Relaxed structures from a DFT study of vanadium (V, which isn't a vacancy) on Ta's site in Ta (Im-3m)

They can include metastable forms and reference structures, such as a clean host or a free molecule. Learned potentials proposed many of the starting structures, and made any amorphous part.

A periodic cell (Ta127V, net moment 1.5 μB), relaxed in r2SCAN:
128
Lattice="0 13.2177 0 13.2177 0 0 0 0 -13.2177" pbc="T T T"
Ta 3.3 0 -13.214
Ta 6.609 0 -13.214
Ta 9.917 0 -13.214
Ta 0 3.3 -13.214
Ta 3.299 3.299 -13.212
Ta 6.609 3.301 -13.214
Ta 9.919 3.299 -13.212
Ta 0 6.609 -13.214
Ta 3.301 6.609 -13.214
Ta 9.917 6.609 -13.214
Ta 0 9.917 -13.214
Ta 3.299 9.919 -13.212
Ta 6.609 9.917 -13.214
Ta 9.919 9.919 -13.212
Ta 4.95 1.652 -11.565
Ta 8.267 1.652 -11.565
Ta 1.652 4.95 -11.565
Ta 4.955 4.955 -11.565
Ta 8.263 4.955 -11.565
Ta 11.566 4.95 -11.565
Ta 1.652 8.267 -11.565
Ta 4.955 8.263 -11.565
Ta 8.263 8.263 -11.565
Ta 11.566 8.267 -11.565
Ta 4.95 11.566 -11.565
Ta 8.267 11.566 -11.565
Ta 1.63 1.63 -11.543
Ta 11.588 1.63 -11.543
Ta 1.63 11.588 -11.543
Ta 11.588 11.588 -11.543
V 0 0 -9.913
Ta 3.31 0 -9.913
Ta 6.609 0 -9.913
Ta 9.908 0 -9.913
Ta 0 3.31 -9.913
Ta 3.3 3.3 -9.913
Ta 6.609 3.301 -9.913
Ta 9.917 3.3 -9.913
Ta 0 6.609 -9.913
Ta 3.301 6.609 -9.913
Ta 6.609 6.609 -9.913
Ta 9.917 6.609 -9.913
Ta 0 9.908 -9.913
Ta 3.3 9.917 -9.913
Ta 6.609 9.917 -9.913
Ta 9.917 9.917 -9.913
Ta 1.63 1.63 -8.283
Ta 11.588 1.63 -8.283
Ta 4.95 1.652 -8.261
Ta 8.267 1.652 -8.261
Ta 1.652 4.95 -8.261
Ta 4.955 4.955 -8.261
Ta 8.263 4.955 -8.261
Ta 11.566 4.95 -8.261
Ta 1.652 8.267 -8.261
Ta 4.955 8.263 -8.261
Ta 8.263 8.263 -8.261
Ta 11.566 8.267 -8.261
Ta 1.63 11.588 -8.283
Ta 4.95 11.566 -8.261
Ta 8.267 11.566 -8.261
Ta 11.588 11.588 -8.283
Ta 0 0 -6.603
Ta 3.3 0 -6.613
Ta 6.609 0 -6.613
Ta 9.917 0 -6.613
Ta 0 3.3 -6.613
Ta 3.299 3.299 -6.614
Ta 6.609 3.301 -6.612
Ta 9.919 3.299 -6.614
Ta 0 6.609 -6.613
Ta 3.301 6.609 -6.612
Ta 6.609 6.609 -6.608
Ta 9.917 6.609 -6.612
Ta 0 9.917 -6.613
Ta 3.299 9.919 -6.614
Ta 6.609 9.917 -6.612
Ta 9.919 9.919 -6.614
Ta 1.652 1.652 -4.963
Ta 4.955 1.652 -4.958
Ta 8.263 1.652 -4.958
Ta 11.566 1.652 -4.963
Ta 1.652 4.955 -4.958
Ta 4.957 4.957 -4.957
Ta 8.261 4.957 -4.957
Ta 11.566 4.955 -4.958
Ta 1.652 8.263 -4.958
Ta 4.957 8.261 -4.957
Ta 8.261 8.261 -4.957
Ta 11.566 8.263 -4.958
Ta 1.652 11.566 -4.963
Ta 4.955 11.566 -4.958
Ta 8.263 11.566 -4.958
Ta 11.566 11.566 -4.963
Ta 0 0 -3.304
Ta 3.301 0 -3.304
Ta 6.609 0 -3.304
Ta 9.917 0 -3.304
Ta 0 3.301 -3.304
Ta 3.301 3.301 -3.304
Ta 6.609 3.305 -3.304
Ta 9.917 3.301 -3.304
Ta 0 6.609 -3.304
Ta 3.305 6.609 -3.304
Ta 6.609 6.609 -3.304
Ta 9.912 6.609 -3.304
Ta 0 9.917 -3.304
Ta 3.301 9.917 -3.304
Ta 6.609 9.912 -3.304
Ta 9.917 9.917 -3.304
Ta 4.955 1.652 -1.651
Ta 8.263 1.652 -1.651
Ta 1.652 4.955 -1.651
Ta 4.957 4.957 -1.652
Ta 8.261 4.957 -1.652
Ta 11.566 4.955 -1.651
Ta 1.652 8.263 -1.651
Ta 4.957 8.261 -1.652
Ta 8.261 8.261 -1.652
Ta 11.566 8.263 -1.651
Ta 4.955 11.566 -1.651
Ta 8.263 11.566 -1.651
Ta 1.652 1.652 -1.646
Ta 11.566 1.652 -1.646
Ta 1.652 11.566 -1.646
Ta 11.566 11.566 -1.646
Ta 0 0 -0.006
Ta 6.609 6.609 -0.001
